Relaxed structures: Cmce KO(010) on P4mm BaTiO3(100)

2 cells of KO(010) on 5 of BaTiO3(100), with [10-1] along [02-1]; the film is strained by −1.9% and −4.4% in the plane and +3.2% along its normal. The learned potential PET-MAD placed the film on the substrate, for up to three pairs of terminations. DFT then relaxed up to 6 Å on each side of the interface, with the rest of the substrate held and the rest of the film rigid, and the same atoms of each slab alone.

The interface (25 Ba, 48 K, 123 O and 25 Ti atoms), relaxed in r2SCAN+rVV10:
221
Lattice="-7.9523 4.0379 0 -3.9762 -8.0758 0 0 0 53.76" pbc="T T F"
O -5.971 -6.108 7.112
O -9.947 -2.07 7.112
O -5.971 -2.07 7.112
O -1.995 -2.07 7.112
O -5.971 1.968 7.112
Ba -3.967 -8.055 7.158
Ba -7.943 -4.018 7.158
Ba -3.967 -4.018 7.158
Ba -7.943 0.02 7.158
Ba -3.966 0.02 7.158
O -3.985 -6.096 9.023
Ti -5.949 -6.001 9.005
O -9.943 -4.107 9.015
O -5.966 -4.107 9.015
O -7.961 -2.058 9.023
O -3.985 -2.058 9.023
Ti -9.925 -1.964 9.005
Ti -5.949 -1.964 9.005
Ti -1.972 -1.964 9.005
O -9.943 -0.069 9.015
O -5.966 -0.069 9.015
O -1.99 -0.069 9.015
O -7.961 1.98 9.023
O -3.985 1.98 9.023
Ti -5.949 2.074 9.005
Ba -3.973 -8.062 11.063
O -5.966 -6.103 11.052
Ba -7.949 -4.024 11.063
Ba -3.973 -4.024 11.063
O -9.943 -2.065 11.052
O -5.966 -2.065 11.052
O -1.99 -2.065 11.052
Ba -7.949 0.014 11.063
Ba -3.973 0.014 11.063
O -5.966 1.973 11.052
O -3.976 -6.101 13.023
Ti -5.964 -5.989 13.023
O -9.94 -4.123 13.023
O -5.964 -4.123 13.023
O -7.952 -2.064 13.023
O -3.976 -2.063 13.023
Ti -9.94 -1.951 13.023
Ti -5.964 -1.951 13.023
Ti -1.988 -1.951 13.023
O -9.94 -0.085 13.023
O -5.964 -0.085 13.023
O -1.988 -0.085 13.023
O -7.952 1.974 13.023
O -3.976 1.974 13.023
Ti -5.964 2.087 13.023
Ba -3.976 -8.063 15.011
O -5.964 -6.101 15.011
Ba -7.952 -4.025 15.011
Ba -3.976 -4.025 15.011
O -9.94 -2.064 15.011
O -5.964 -2.063 15.011
O -1.988 -2.063 15.011
Ba -7.952 0.013 15.011
Ba -3.976 0.013 15.011
O -5.964 1.974 15.011
O -3.976 -6.101 16.999
Ti -5.964 -5.989 16.999
O -9.94 -4.123 16.999
O -5.964 -4.123 16.999
O -7.952 -2.064 16.999
O -3.976 -2.063 16.999
Ti -9.94 -1.951 16.999
Ti -5.964 -1.951 16.999
Ti -1.988 -1.951 16.999
O -9.94 -0.085 16.999
O -5.964 -0.085 16.999
O -1.988 -0.085 16.999
O -7.952 1.974 16.999
O -3.976 1.974 16.999
Ti -5.964 2.087 16.999
Ba -3.976 -8.063 18.987
O -5.964 -6.101 18.987
Ba -7.952 -4.025 18.987
Ba -3.976 -4.025 18.987
O -9.94 -2.064 18.987
O -5.964 -2.063 18.987
O -1.988 -2.063 18.987
Ba -7.952 0.013 18.987
Ba -3.976 0.013 18.987
O -5.964 1.974 18.987
Ti -6.014 -5.978 20.901
O -3.951 -6.101 20.966
O -9.927 -4.136 20.983
O -5.951 -4.136 20.956
O -7.927 -2.068 20.981
O -3.933 -2.063 20.994
Ti -6.034 -1.954 20.993
Ti -10.002 -1.927 20.995
Ti -2.033 -1.929 20.986
O -9.931 -0.079 20.983
O -5.952 -0.107 20.986
O -1.969 -0.081 20.969
O -7.913 1.97 20.979
O -3.927 1.964 20.97
Ti -6.016 2.088 20.996
O -5.931 -6.094 22.93
Ba -11.899 -4.043 22.99
Ba -8.008 -4.021 22.978
Ba -3.971 -3.978 22.994
O -5.976 -2.126 22.976
O -9.962 -2.04 22.966
O -1.935 -2.006 22.986
Ba -7.969 0.026 23.003
Ba -4.029 -0.032 22.981
O -5.925 1.95 22.964
Ti -5.992 -6.031 24.722
O -9.909 -4.16 24.913
O -6 -0.199 24.914
O -9.91 -0.056 24.934
O -3.962 -6.072 25.007
O -5.963 -4.174 25.003
O -7.995 -2.1 24.963
O -3.84 -2.062 24.96
Ti -6.132 -2.009 24.988
Ti -10.007 -1.874 24.978
Ti -2.008 -1.897 24.976
O -1.918 -0.002 25.003
O -3.874 1.926 24.957
O -7.885 1.973 24.989
Ti -6.001 2.097 24.992
K -4.131 -0.099 26.585
K -4.037 -3.96 26.747
K -7.982 -4.197 26.774
K -11.741 -4.007 26.771
K -7.937 0.118 26.837
O -9.87 -1.965 27.023
O -6.053 -1.945 27.025
O -5.894 1.898 26.964
O -2.073 -1.97 27.117
O -10.869 -1.939 28.118
O -1.005 -1.732 28.136
O -4.971 1.722 28.097
O -6.007 -2.882 28.157
K -8.498 -2.482 29.107
K -2.781 -0.099 29.069
K -2.209 -3.617 29.177
K -6.894 2.068 29.847
K -5.747 -0.873 30.048
K -5.4 -4.082 30.237
K -3.772 -7.024 30.26
O -3.505 -2.035 30.74
O -8.249 -0.318 30.717
O -6.256 -6.452 30.755
O -9.422 -3.978 30.805
O -5.462 -6.062 31.953
O -10.306 -4.311 31.954
O -4.342 -2.292 31.954
O -7.45 -0.005 31.953
K -7.884 -5.187 32.518
K -1.92 -3.168 32.518
K -8.879 -2.158 32.505
K -2.915 -0.139 32.505
K -3.908 -7.206 33.764
K -4.902 -4.177 33.751
K -5.897 -1.149 33.764
K -6.891 1.879 33.751
O -7.324 -3.301 34.313
O -1.36 -1.283 34.313
O -10.432 -1.013 34.314
O -4.468 1.006 34.314
O -3.348 -5.321 35.52
O -6.456 -3.033 35.519
O -5.336 0.736 35.52
O -8.444 3.024 35.519
K -7.885 -5.186 36.071
K -1.921 -3.167 36.071
K -8.878 -2.159 36.084
K -2.914 -0.14 36.084
K -3.908 -7.206 37.316
K -4.902 -4.177 37.33
K -5.896 -1.149 37.316
K -6.891 1.88 37.33
O -6.33 -6.33 37.879
O -9.438 -4.041 37.88
O -3.474 -2.022 37.88
O -8.318 -0.273 37.879
O -5.462 -6.062 39.085
O -10.306 -4.311 39.086
O -4.342 -2.292 39.086
O -7.45 -0.005 39.085
K -7.884 -5.187 39.65
K -1.92 -3.168 39.65
K -8.879 -2.158 39.637
K -2.915 -0.139 39.637
K -3.908 -7.206 40.896
K -4.902 -4.177 40.882
K -5.897 -1.149 40.896
K -6.891 1.879 40.882
O -7.324 -3.301 41.445
O -1.36 -1.283 41.445
O -10.432 -1.013 41.446
O -4.468 1.006 41.446
O -3.352 -5.329 42.643
O -6.454 -3.024 42.644
O -5.34 0.728 42.643
O -8.442 3.033 42.644
K -7.895 -5.181 43.139
K -1.93 -3.162 43.139
K -8.877 -2.152 43.155
K -2.913 -0.133 43.155
K -3.913 -7.198 44.505
K -4.901 -4.176 44.521
K -5.901 -1.142 44.505
K -6.889 1.881 44.521
O -6.416 -6.361 44.96
O -9.362 -3.999 44.961
O -3.397 -1.98 44.961
O -8.404 -0.304 44.96
O -5.572 -6.091 46.191
O -10.205 -4.28 46.191
O -4.241 -2.261 46.191
O -7.56 -0.034 46.191
K -7.882 -5.165 46.644
K -1.918 -3.146 46.644
K -8.905 -2.143 46.625
K -2.94 -0.124 46.625

The strained slab of Cmce KO(010) alone (48 K and 48 O atoms), relaxed in r2SCAN+rVV10:
96
Lattice="-7.9523 4.0379 0 -3.9762 -8.0758 0 0 0 33.6" pbc="T T F"
K -5.351 -5.032 6.927
K -10.96 -3.566 6.94
K -5.033 -1.546 6.928
K -7.36 1.039 6.921
O -2.747 -5.026 7.215
O -7.101 -3.138 7.211
O -1.13 -1.086 7.207
O -4.759 1.029 7.213
O -3.348 -5.549 8.493
O -6.305 -3.197 8.489
O -5.357 0.5 8.489
O -8.295 2.871 8.489
K -8.039 -5.178 8.899
K -2.074 -3.151 8.899
K -8.745 -2.05 8.907
K -2.793 -0.031 8.902
K -3.91 -7.24 10.271
K -4.868 -4.203 10.292
K -5.901 -1.188 10.273
K -6.863 1.856 10.291
O -6.33 -6.33 10.783
O -9.433 -4.029 10.784
O -3.47 -2.008 10.784
O -8.32 -0.273 10.784
O -5.46 -6.052 11.982
O -10.305 -4.302 11.983
O -4.34 -2.283 11.983
O -7.448 0.005 11.982
K -7.882 -5.178 12.546
K -1.918 -3.159 12.546
K -8.877 -2.148 12.533
K -2.913 -0.129 12.533
K -3.907 -7.196 13.793
K -4.901 -4.168 13.779
K -5.895 -1.139 13.793
K -6.889 1.889 13.779
O -7.322 -3.292 14.341
O -1.358 -1.273 14.341
O -10.43 -1.004 14.342
O -4.466 1.015 14.342
O -3.346 -5.311 15.549
O -6.454 -3.024 15.548
O -5.334 0.745 15.549
O -8.442 3.033 15.548
K -7.883 -5.177 16.099
K -1.919 -3.158 16.099
K -8.876 -2.149 16.112
K -2.912 -0.13 16.112
K -3.907 -7.197 17.345
K -5.895 -1.14 17.345
K -4.901 -4.168 17.358
K -6.889 1.889 17.358
O -6.329 -6.321 17.907
O -9.436 -4.032 17.908
O -3.472 -2.013 17.908
O -8.316 -0.264 17.907
O -5.46 -6.052 19.113
O -10.305 -4.302 19.114
O -4.34 -2.283 19.114
O -7.448 0.005 19.113
K -7.882 -5.178 19.678
K -1.918 -3.159 19.678
K -8.877 -2.148 19.665
K -2.913 -0.129 19.665
K -3.907 -7.196 20.924
K -4.901 -4.168 20.91
K -5.895 -1.139 20.924
K -6.889 1.889 20.91
O -7.322 -3.292 21.473
O -1.358 -1.273 21.473
O -10.43 -1.004 21.474
O -4.466 1.015 21.474
O -3.35 -5.32 22.671
O -6.452 -3.015 22.672
O -5.338 0.737 22.671
O -8.44 3.042 22.672
K -7.893 -5.171 23.167
K -1.929 -3.152 23.167
K -8.875 -2.143 23.183
K -2.911 -0.124 23.183
K -3.911 -7.189 24.533
K -4.899 -4.167 24.549
K -5.899 -1.132 24.533
K -6.887 1.89 24.549
O -6.414 -6.352 24.988
O -9.36 -3.99 24.989
O -3.396 -1.971 24.989
O -8.402 -0.295 24.988
O -5.57 -6.081 26.219
O -10.203 -4.271 26.219
O -4.239 -2.252 26.219
O -7.558 -0.025 26.219
K -7.88 -5.155 26.673
K -1.916 -3.136 26.673
K -8.903 -2.134 26.653
K -2.939 -0.115 26.653

The interface (25 Ba, 48 K, 123 O and 25 Ti atoms), relaxed in r2SCAN+rVV10:
221
Lattice="-7.9523 4.0379 0 -3.9762 -8.0758 0 0 0 53.76" pbc="T T F"
O -3.88 -6.147 6.829
O -7.856 -2.109 6.829
O -3.88 -2.109 6.829
O -7.856 1.929 6.829
O -3.88 1.929 6.829
O -9.894 -4.188 6.851
O -5.917 -4.189 6.851
O -9.893 -0.151 6.851
O -5.917 -0.151 6.851
O -1.941 -0.151 6.851
Ti -6.04 -5.98 6.961
Ti -10.016 -1.942 6.961
Ti -6.04 -1.942 6.961
Ti -2.064 -1.942 6.961
Ti -6.04 2.096 6.961
O -5.942 -6.109 8.841
Ba -7.971 -4.029 8.762
Ba -3.995 -4.029 8.762
O -9.918 -2.072 8.841
O -5.942 -2.072 8.841
O -1.966 -2.072 8.841
Ba -7.971 0.009 8.762
Ba -3.995 0.009 8.762
Ba -0.019 0.009 8.762
O -5.942 1.966 8.841
O -3.928 -6.114 10.829
Ti -6.033 -5.975 10.847
O -9.921 -4.141 10.831
O -5.945 -4.141 10.831
O -7.904 -2.076 10.829
O -3.928 -2.076 10.829
Ti -10.009 -1.937 10.847
Ti -6.033 -1.937 10.847
Ti -2.057 -1.937 10.847
O -9.921 -0.103 10.831
O -5.945 -0.103 10.831
O -1.969 -0.103 10.831
O -7.904 1.962 10.829
O -3.928 1.962 10.829
Ti -6.033 2.101 10.847
Ba -3.976 -8.063 12.815
O -5.964 -6.101 12.815
Ba -7.952 -4.025 12.815
Ba -3.976 -4.025 12.815
O -9.94 -2.064 12.815
O -5.964 -2.063 12.815
O -1.988 -2.063 12.815
Ba -7.952 0.013 12.815
Ba -3.976 0.013 12.815
O -5.964 1.974 12.815
O -3.976 -6.101 14.803
Ti -5.964 -5.989 14.803
O -9.94 -4.123 14.803
O -5.964 -4.123 14.803
O -7.952 -2.064 14.803
O -3.976 -2.063 14.803
Ti -9.94 -1.951 14.803
Ti -5.964 -1.951 14.803
Ti -1.988 -1.951 14.803
O -9.94 -0.085 14.803
O -5.964 -0.085 14.803
O -1.988 -0.085 14.803
O -7.952 1.974 14.803
O -3.976 1.974 14.803
Ti -5.964 2.087 14.803
Ba -3.976 -8.063 16.791
O -5.964 -6.101 16.791
Ba -7.952 -4.025 16.791
Ba -3.976 -4.025 16.791
O -9.94 -2.064 16.791
O -5.964 -2.063 16.791
O -1.988 -2.063 16.791
Ba -7.952 0.013 16.791
Ba -3.976 0.013 16.791
O -5.964 1.974 16.791
O -3.976 -6.101 18.779
Ti -5.964 -5.989 18.779
O -9.94 -4.123 18.779
O -5.964 -4.123 18.779
O -7.952 -2.064 18.779
O -3.976 -2.063 18.779
Ti -9.94 -1.951 18.779
Ti -5.964 -1.951 18.779
Ti -1.988 -1.951 18.779
O -9.94 -0.085 18.779
O -5.964 -0.085 18.779
O -1.988 -0.085 18.779
O -7.952 1.974 18.779
O -3.976 1.974 18.779
Ti -5.964 2.087 18.779
Ba -3.978 -8.07 20.739
O -5.964 -6.105 20.743
Ba -7.958 -4.016 20.747
Ba -3.988 -4.031 20.737
Ba -7.948 0.017 20.747
Ba -3.979 0.009 20.74
O -9.929 -2.062 20.756
O -5.964 -2.051 20.767
O -1.984 -2.077 20.753
O -5.96 1.979 20.756
O -3.966 -6.099 22.748
O -3.968 1.979 22.748
Ti -6.011 -5.998 22.77
O -9.931 -4.097 22.786
O -5.975 -4.103 22.777
O -3.969 -2.062 22.772
O -7.937 -2.038 22.803
Ti -2.025 -2.011 22.779
Ti -9.963 -1.944 22.788
Ti -5.98 -1.931 22.798
O -9.942 -0.062 22.763
O -5.952 -0.057 22.794
O -1.983 -0.097 22.762
O -7.927 1.98 22.791
Ti -5.954 2.089 22.801
O -5.958 -6.135 24.646
Ba -4.106 -4.098 24.647
Ba -0.055 -0.022 24.565
Ba -7.942 -3.943 24.716
O -1.979 -2.103 24.692
O -9.978 -2.038 24.697
O -5.935 -2.03 24.728
Ba -3.884 0.001 24.683
Ba -7.907 0.057 24.709
O -5.913 2.007 24.713
K -2.434 -2.735 27.145
K -10.503 -2.149 27.163
K -5.264 2.105 27.249
O -4.54 -4.37 27.438
K -5.695 -1.572 27.353
O -3.374 -0.278 27.413
O -8.243 -3.33 27.497
O -7.598 0.62 27.584
O -9.101 -3.67 28.682
O -3.3 -0.996 28.736
O -3.973 -4.777 28.765
O -6.673 0.681 28.774
K -5.8 -6.959 28.896
K -6.544 -4.102 29.257
K -8.092 -1.302 29.338
K -8.688 2.055 29.448
K -3.725 -2.825 30.515
K -4.932 0.058 30.5
K -9.789 -5.079 30.57
K -10.851 -1.974 30.616
O -7.364 -5.904 31.077
O -6.233 -2.176 31.086
O -0.273 -0.11 31.084
O -9.339 0.164 31.109
O -2.268 -4.147 32.286
O -11.34 -3.879 32.285
O -5.376 -1.86 32.285
O -4.256 1.91 32.286
K -5.81 -7.042 32.85
K -6.805 -4.013 32.837
K -7.798 -0.985 32.85
K -8.793 2.044 32.837
K -9.787 -5.022 34.096
K -3.823 -3.004 34.096
K -10.781 -1.994 34.082
K -4.817 0.025 34.082
O -5.25 -5.156 34.645
O -8.358 -2.868 34.646
O -2.394 -0.849 34.646
O -7.239 0.9 34.645
O -4.382 -4.888 35.851
O -9.226 -3.138 35.852
O -3.262 -1.119 35.852
O -6.37 1.169 35.851
K -5.811 -7.041 36.403
K -6.804 -4.013 36.416
K -7.799 -0.984 36.403
K -8.792 2.043 36.416
K -9.787 -5.023 37.648
K -3.823 -3.004 37.648
K -10.781 -1.994 37.662
K -4.817 0.025 37.662
O -7.364 -5.896 38.212
O -6.244 -2.128 38.211
O -0.28 -0.109 38.211
O -9.352 0.161 38.212
O -2.268 -4.147 39.418
O -11.34 -3.879 39.417
O -5.376 -1.86 39.417
O -4.256 1.91 39.418
K -5.81 -7.042 39.981
K -6.805 -4.013 39.969
K -7.798 -0.985 39.981
K -8.793 2.044 39.969
K -9.787 -5.022 41.228
K -3.823 -3.004 41.228
K -10.781 -1.994 41.214
K -4.817 0.025 41.214
O -5.25 -5.156 41.777
O -8.358 -2.868 41.778
O -2.394 -0.849 41.778
O -7.239 0.9 41.777
O -4.38 -4.879 42.975
O -9.23 -3.146 42.974
O -3.266 -1.127 42.974
O -6.368 1.178 42.975
K -5.821 -7.035 43.47
K -6.803 -4.007 43.487
K -7.809 -0.979 43.47
K -8.791 2.05 43.487
K -9.791 -5.015 44.836
K -3.827 -2.996 44.836
K -10.78 -1.993 44.853
K -4.815 0.026 44.853
O -7.288 -5.854 45.293
O -6.33 -2.159 45.292
O -0.366 -0.14 45.292
O -9.276 0.203 45.293
O -2.167 -4.116 46.523
O -11.45 -3.908 46.522
O -5.486 -1.889 46.522
O -4.155 1.941 46.523
K -5.808 -7.02 46.976
K -6.831 -3.998 46.957
K -7.796 -0.963 46.976
K -8.819 2.059 46.957
